Relaxed structures: R-3m KLuS2(10-14) on Fm-3m PbSe(111)

2 cells of KLuS2(10-14) on 4 of PbSe(111), with [1-210] along [11-2]; the film is strained by +1.6% and −4.2% in the plane and +0.4% along its normal. The learned potential PET-MAD placed the film on the substrate, for up to three pairs of terminations. DFT then relaxed up to 6 Å on each side of the interface, with the rest of the substrate held and the rest of the film rigid, and the same atoms of each slab alone.

The interface (14 K, 14 Lu, 28 Pb, 28 S and 28 Se atoms), relaxed in r2SCAN+rVV10:
112
Lattice="-6.5178 -3.763 0 4.3452 -7.5261 0 0 0 57.6" pbc="T T F"
Pb -0.104 -5.079 6.552
Pb -2.277 -1.316 6.552
Se 2.083 -6.323 7.928
Se -0.09 -2.56 7.928
Se 0.064 -9.99 8.046
Se -2.109 -6.227 8.046
Pb -0.058 -7.554 9.726
Pb -2.231 -3.79 9.726
Pb 2.162 -3.776 9.864
Pb -0.011 -0.013 9.864
Se -2.224 -8.81 11.552
Se 2.226 -8.747 11.62
Se -4.397 -5.048 11.552
Se 0.054 -4.984 11.62
Pb -2.173 -6.272 13.362
Pb 2.173 -6.272 13.362
Pb -4.345 -2.509 13.362
Pb 0 -2.509 13.362
Se 0 -7.526 15.136
Se -2.173 -3.763 15.136
Se 2.173 -3.763 15.136
Se 0 0 15.136
Pb -2.173 -8.78 16.91
Pb -4.345 -5.017 16.91
Pb 0 -5.017 16.91
Pb -2.173 -1.254 16.91
Se -2.173 -6.272 18.684
Se 2.173 -6.272 18.684
Se -4.345 -2.509 18.684
Se 0 -2.509 18.684
Pb 0 -7.526 20.458
Pb -2.173 -3.763 20.458
Pb 2.173 -3.763 20.458
Pb 0 0 20.458
Se -2.173 -8.78 22.232
Se -4.345 -5.017 22.232
Se 0 -5.017 22.232
Se -2.173 -1.254 22.232
Pb -2.173 -6.272 24.006
Pb 2.173 -6.272 24.006
Pb -4.345 -2.509 24.006
Pb 0 -2.509 24.006
Se -0.037 -7.553 25.759
Se -4.307 -7.489 25.799
Se 4.328 -7.526 25.796
Se -2.182 -3.773 25.77
Pb -2.131 -8.833 27.509
Pb -4.353 -5.043 27.474
Pb 0.089 -5.002 27.576
Pb -2.117 -1.236 27.672
Se -2.154 -6.285 29.224
Se 0.004 -2.519 29.261
Se 2.191 -6.313 29.418
Se -0.053 -9.96 29.536
Pb 0.021 -7.409 30.724
Pb -2.003 -3.897 30.722
K 0.149 -0.426 31.933
S -3.477 -5.61 33.191
S -0.25 -3.777 33.166
K -3.208 -2.429 33.539
Lu 2.28 -4.314 33.618
S -1.698 -8.784 33.666
S 1.607 -6.888 33.68
Lu -0.997 -6.23 33.731
S 2.268 -4.329 36.214
S -0.983 -6.218 36.286
K -3.905 -4.987 36.298
K -0.592 -3.067 36.282
Lu -1.675 -8.82 36.385
Lu 1.614 -6.922 36.385
S 0.884 -9.456 36.571
S 4.142 -7.567 36.577
S -1.694 -8.759 39.079
S 1.565 -6.877 39.079
Lu 0.878 -9.435 39.271
Lu 4.137 -7.553 39.271
K -1.296 -5.672 39.271
K 1.963 -3.79 39.271
S -4.154 -4.466 39.463
S -0.895 -2.584 39.463
S 0.852 -9.405 41.975
S 4.111 -7.524 41.975
K -2.008 -8.2 42.168
K 1.25 -6.318 42.168
Lu -4.181 -4.437 42.167
Lu -0.922 -2.555 42.167
S -1.608 -5.112 42.359
S 1.651 -3.231 42.359
S -4.206 -4.407 44.872
S -0.947 -2.526 44.872
K 0.537 -8.846 45.065
K 3.796 -6.965 45.065
Lu -1.635 -5.083 45.064
Lu 1.624 -3.202 45.064
S -2.321 -7.64 45.256
S 0.938 -5.759 45.256
S -1.642 -5.06 47.797
S 1.617 -3.179 47.797
S 0.244 -8.327 48.031
Lu -2.346 -7.608 47.974
S 3.503 -6.445 48.031
Lu 0.913 -5.726 47.974
K -4.483 -3.901 47.98
K -1.224 -2.019 47.98
Lu 0.296 -8.419 50.615
Lu 3.554 -6.537 50.615
S -2.286 -7.703 50.673
S 0.972 -5.822 50.673
K -1.915 -4.579 51.043
S -4.809 -3.337 51.045
K 1.344 -2.697 51.043
S -1.55 -1.456 51.045

The strained slab of R-3m KLuS2(10-14) alone (14 K, 14 Lu and 28 S atoms), relaxed in r2SCAN+rVV10:
56
Lattice="-6.5178 -3.763 0 4.3452 -7.5261 0 0 0 32" pbc="T T F"
S -3.526 -5.564 7.124
S -0.267 -3.683 7.125
K -3.169 -2.419 7.103
K 0.091 -0.537 7.105
S -1.713 -8.705 7.498
S 1.546 -6.823 7.498
Lu -1.029 -6.127 7.562
Lu 2.23 -4.246 7.562
S -0.982 -6.211 10.132
S 2.277 -4.329 10.132
Lu -1.659 -8.802 10.206
Lu 1.599 -6.92 10.206
K -3.866 -4.979 10.196
K -0.607 -3.099 10.197
S 0.89 -9.454 10.376
S 4.149 -7.573 10.376
S -1.687 -8.766 12.915
S 1.572 -6.885 12.915
Lu 0.884 -9.442 13.106
Lu 4.143 -7.561 13.106
K -1.289 -5.679 13.107
K 1.97 -3.798 13.107
S -4.147 -4.473 13.298
S -0.888 -2.592 13.298
S 0.859 -9.413 15.811
S 4.118 -7.531 15.811
K -2.002 -8.207 16.004
K 1.257 -6.326 16.004
Lu -4.174 -4.444 16.003
Lu -0.915 -2.562 16.003
S -1.601 -5.12 16.195
S 1.658 -3.238 16.195
S -4.199 -4.414 18.708
S -0.94 -2.533 18.708
K 0.544 -8.854 18.9
K 3.803 -6.972 18.9
Lu -1.628 -5.09 18.899
Lu 1.631 -3.209 18.899
S -2.314 -7.648 19.091
S 0.945 -5.766 19.091
S -1.635 -5.068 21.633
S 1.623 -3.186 21.633
Lu -2.34 -7.615 21.81
Lu 0.919 -5.733 21.81
K -4.476 -3.908 21.816
K -1.218 -2.027 21.816
S 0.251 -8.334 21.867
S 3.51 -6.452 21.867
Lu 0.302 -8.426 24.451
S -2.28 -7.71 24.509
Lu 3.561 -6.544 24.451
S 0.979 -5.829 24.509
K -1.908 -4.586 24.879
S -4.802 -3.344 24.881
K 1.351 -2.705 24.879
S -1.543 -1.463 24.881
